Relaxed structures: Im-3m Mo(110) on P4/nmm CuMnAs(001)

6 cells of Mo(110) on 3 of CuMnAs(001), with [1-1-1] along [110]; the film is strained by +3.9% and −2.1% in the plane and −0.8% along its normal. The learned potential PET-MAD placed the film on the substrate, for up to three pairs of terminations. DFT then relaxed up to 6 Å on each side of the interface, with the rest of the substrate held and the rest of the film rigid, and the same atoms of each slab alone.

The interface (As12Cu12Mn12Mo36), relaxed in r2SCAN+rVV10:
72
Lattice="3.7767 3.7767 0 -7.5535 3.7767 0 0 0 38.4" pbc="T T F"
As 0 0 7.262
As -3.777 3.777 7.262
As 0 3.777 7.262
Mn -1.888 1.888 7.737
Mn 1.888 1.888 7.737
Mn -1.888 5.665 7.737
Mn 0 0 9.746
Mn -3.777 3.777 9.746
Mn 0 3.777 9.746
As -1.888 1.888 10.221
As 1.888 1.888 10.221
As -1.888 5.665 10.221
Cu -3.777 1.888 11.876
Cu 0 1.888 11.876
Cu -5.665 3.777 11.876
Cu -1.888 3.777 11.876
Cu 1.888 3.777 11.876
Cu -3.777 5.665 11.876
As 0.002 0.005 13.548
As -3.779 3.772 13.548
As 0 3.777 13.551
Mn -1.889 1.889 14.011
Mn 1.892 1.892 13.99
Mn -1.893 5.662 13.989
Mn -3.829 3.748 16.049
Mn -7.507 3.806 16.05
Mn 0 3.778 16.047
As -1.889 1.89 16.505
As -1.934 5.644 16.469
As -5.625 5.687 16.47
Cu 0.166 2.05 18.134
Cu -2.103 3.686 18.136
Cu 2.103 3.873 18.14
Cu -0.168 5.512 18.13
Cu -5.672 3.774 18.185
Cu -3.782 5.662 18.167
Mo 0.227 0.258 20.222
Mo 2.119 2.133 20.202
Mo -4.02 3.506 20.223
Mo -2.136 5.407 20.203
Mo -0.956 2.816 20.331
Mo 0.926 4.711 20.331
Mo 0.608 2.482 22.432
Mo -2.527 3.165 22.435
Mo -5.677 3.769 22.411
Mo 2.503 4.369 22.435
Mo -0.632 5.052 22.432
Mo -3.788 5.657 22.404
Mo -0.957 2.822 24.625
Mo -4.103 3.463 24.622
Mo -7.251 4.073 24.622
Mo 0.933 4.712 24.626
Mo -2.215 5.35 24.623
Mo -5.362 5.962 24.624
Mo 0.618 2.509 26.846
Mo -2.53 3.138 26.846
Mo -5.677 3.768 26.846
Mo 2.506 4.397 26.846
Mo -0.641 5.027 26.846
Mo -3.789 5.656 26.846
Mo 0.306 0.305 29.055
Mo 2.195 2.194 29.055
Mo -0.953 2.823 29.055
Mo -4.1 3.453 29.055
Mo 0.936 4.712 29.055
Mo -2.211 5.341 29.055
Mo 0.62 2.505 31.154
Mo -2.527 3.134 31.154
Mo -5.674 3.764 31.154
Mo 2.509 4.393 31.154
Mo -0.638 5.023 31.154
Mo -3.786 5.652 31.154

The strained slab of Im-3m Mo(110) alone (Mo36), relaxed in r2SCAN+rVV10:
36
Lattice="3.7767 3.7767 0 -7.5535 3.7767 0 0 0 24" pbc="T T F"
Mo 0.297 0.307 6.566
Mo 2.186 2.196 6.566
Mo -0.962 2.825 6.566
Mo -4.109 3.454 6.566
Mo 0.927 4.713 6.566
Mo -2.221 5.343 6.566
Mo 0.611 2.511 8.669
Mo -2.536 3.14 8.669
Mo -5.683 3.77 8.669
Mo 2.5 4.399 8.669
Mo -0.648 5.028 8.669
Mo -3.795 5.658 8.669
Mo 0.297 0.307 10.875
Mo 2.185 2.196 10.875
Mo -0.962 2.825 10.875
Mo -4.109 3.455 10.875
Mo 0.926 4.713 10.875
Mo -2.221 5.343 10.875
Mo 0.611 2.511 13.097
Mo -2.536 3.14 13.097
Mo -5.684 3.77 13.097
Mo 2.499 4.399 13.097
Mo -0.648 5.029 13.097
Mo -3.795 5.658 13.097
Mo 0.3 0.307 15.306
Mo 2.188 2.196 15.306
Mo -0.959 2.825 15.306
Mo -4.106 3.455 15.306
Mo 0.929 4.713 15.306
Mo -2.218 5.343 15.306
Mo 0.614 2.507 17.405
Mo -2.533 3.136 17.405
Mo -5.681 3.766 17.405
Mo 2.502 4.395 17.405
Mo -0.645 5.025 17.405
Mo -3.792 5.654 17.405

The interface (As12Cu12Mn12Mo36), relaxed in r2SCAN+rVV10:
72
Lattice="3.7767 3.7767 0 -7.5535 3.7767 0 0 0 38.4" pbc="T T F"
Cu -3.777 1.888 7.308
Cu 0 1.888 7.308
Cu -5.665 3.777 7.308
Cu -1.888 3.777 7.308
Cu 1.888 3.777 7.308
Cu -3.777 5.665 7.308
As 0 0 8.963
As -3.777 3.777 8.963
As 0 3.777 8.963
Mn -1.888 1.888 9.437
Mn 1.888 1.888 9.437
Mn -1.888 5.665 9.437
Mn 0 0 11.447
Mn -3.777 3.777 11.447
Mn 0 3.777 11.447
As -1.888 1.888 11.921
As 1.888 1.888 11.921
As -1.888 5.665 11.921
Cu 0 1.889 13.579
Cu -5.672 3.78 13.568
Cu -1.882 3.774 13.568
Cu 1.888 3.777 13.576
Cu -3.783 5.67 13.57
Cu 0.006 5.66 13.57
As -3.777 3.777 15.219
As 0.011 3.781 15.248
As 3.765 3.774 15.247
Mn -1.889 5.666 15.625
Mn -1.879 1.893 15.689
Mn 1.877 1.885 15.689
Mn -3.777 3.779 17.733
Mn 3.683 3.687 17.771
Mn 0.09 3.869 17.771
As -1.889 5.667 18.072
As 1.793 1.812 18.177
As -1.797 1.967 18.177
Mo -0.003 1.889 20.116
Mo 1.886 3.778 20.099
Mo -3.194 2.502 20.242
Mo -6.249 3.177 20.216
Mo -1.311 4.377 20.216
Mo -4.367 5.053 20.243
Mo 1.587 1.596 22.37
Mo -1.595 2.182 22.369
Mo -4.741 2.835 22.406
Mo 3.459 3.491 22.352
Mo 0.31 4.064 22.352
Mo -2.821 4.72 22.406
Mo -0.004 1.889 24.571
Mo -3.149 2.507 24.576
Mo -6.296 3.16 24.576
Mo 1.884 3.778 24.576
Mo -1.266 4.396 24.576
Mo -4.413 5.048 24.576
Mo 1.569 1.575 26.802
Mo -1.578 2.204 26.802
Mo -4.725 2.834 26.802
Mo 3.458 3.463 26.802
Mo 0.31 4.093 26.802
Mo -2.837 4.722 26.802
Mo -0.001 1.889 29.011
Mo -3.148 2.519 29.011
Mo -6.295 3.148 29.011
Mo 1.888 3.777 29.011
Mo -1.26 4.407 29.011
Mo -4.407 5.036 29.011
Mo -1.575 2.2 31.111
Mo -4.722 2.83 31.111
Mo 0.314 4.089 31.111
Mo -2.834 4.718 31.111
Mo -5.981 5.348 31.111
Mo -4.093 7.236 31.111
